Relaxed crystal structures

PaAs (Fm-3m), relaxed in PBEsol:
{"group": "Fm-3m", "cell": {"a": 5.722}, "sites": [["Pa", "4a", 0, 0, 0], ["As", "4b", 0.5, 0.5, 0.5]]}

CsPa2P3 (P-3m1), relaxed in r2SCAN:
{"group": "P-3m1", "cell": {"a": 4.064, "c": 11.593}, "sites": [["Cs", "1a", 0, 0, 0], ["P", "2d", "1/3", "2/3", 0.2356], ["Pa", "2d", "2/3", "1/3", 0.3596], ["P", "1b", 0, 0, 0.5]]}

KPa2P3 (P-3m1), relaxed in r2SCAN:
{"group": "P-3m1", "cell": {"a": 4.049, "c": 10.845}, "sites": [["K", "1a", 0, 0, 0], ["P", "2d", "1/3", "2/3", 0.2162], ["Pa", "2d", "2/3", "1/3", 0.3493], ["P", "1b", 0, 0, 0.5]]}

KPa3P4 (R-3m), relaxed in r2SCAN:
{"group": "R-3m", "cell": {"a": 4.025, "c": 42.287}, "sites": [["K", "3a", 0, 0, 0], ["Pa", "3b", 0, 0, 0.5], ["Pa", "6c", 0, 0, 0.2431], ["P", "6c", 0, 0, 0.1283], ["P", "6c", 0, 0, 0.3889]]}

NaPa3P4 (R-3m), relaxed in r2SCAN:
{"group": "R-3m", "cell": {"a": 4.004, "c": 39.967}, "sites": [["Na", "3a", 0, 0, 0], ["Pa", "3b", 0, 0, 0.5], ["Pa", "6c", 0, 0, 0.2482], ["P", "6c", 0, 0, 0.1258], ["P", "6c", 0, 0, 0.3817]]}

KPa2ZrP4 (R-3m), relaxed in r2SCAN:
{"group": "R-3m", "cell": {"a": 4.01, "c": 40.848}, "sites": [["K", "3a", 0, 0, 0], ["Zr", "3b", 0, 0, 0.5], ["Pa", "6c", 0, 0, 0.2397], ["P", "6c", 0, 0, 0.1317], ["P", "6c", 0, 0, 0.3908]]}

KPa2ScP4 (R-3m), relaxed in r2SCAN:
{"group": "R-3m", "cell": {"a": 4.011, "c": 41.117}, "sites": [["K", "3a", 0, 0, 0], ["Sc", "3b", 0, 0, 0.5], ["Pa", "6c", 0, 0, 0.2406], ["P", "6c", 0, 0, 0.1314], ["P", "6c", 0, 0, 0.3904]]}

RbPa2P3 (P-3m1), relaxed in r2SCAN:
{"group": "P-3m1", "cell": {"a": 4.059, "c": 11.187}, "sites": [["Rb", "1a", 0, 0, 0], ["P", "2d", "1/3", "2/3", 0.2257], ["Pa", "2d", "2/3", "1/3", 0.3544], ["P", "1b", 0, 0, 0.5]]}

KPa2ScP4 (R-3m), relaxed in r2SCAN:
{"group": "R-3m", "cell": {"a": 4.015, "c": 82.165}, "sites": [["Pa", "3a", 0, 0, 0], ["Pa", "3b", 0, 0, 0.5], ["Pa", "6c", 0, 0, 0.2406], ["Sc", "6c", 0, 0, 0.1298], ["K", "6c", 0, 0, 0.3797], ["P", "6c", 0, 0, 0.0749], ["P", "6c", 0, 0, 0.1859], ["P", "6c", 0, 0, 0.3156], ["P", "6c", 0, 0, 0.4454]]}

KPa2ScP4 (R-3m), relaxed in r2SCAN:
{"group": "R-3m", "cell": {"a": 4.022, "c": 42.463}, "sites": [["K", "3a", 0, 0, 0], ["Sc", "3b", 0, 0, 0.5], ["Pa", "6c", 0, 0, 0.4228], ["P", "6c", 0, 0, 0.1298], ["P", "6c", 0, 0, 0.278]]}
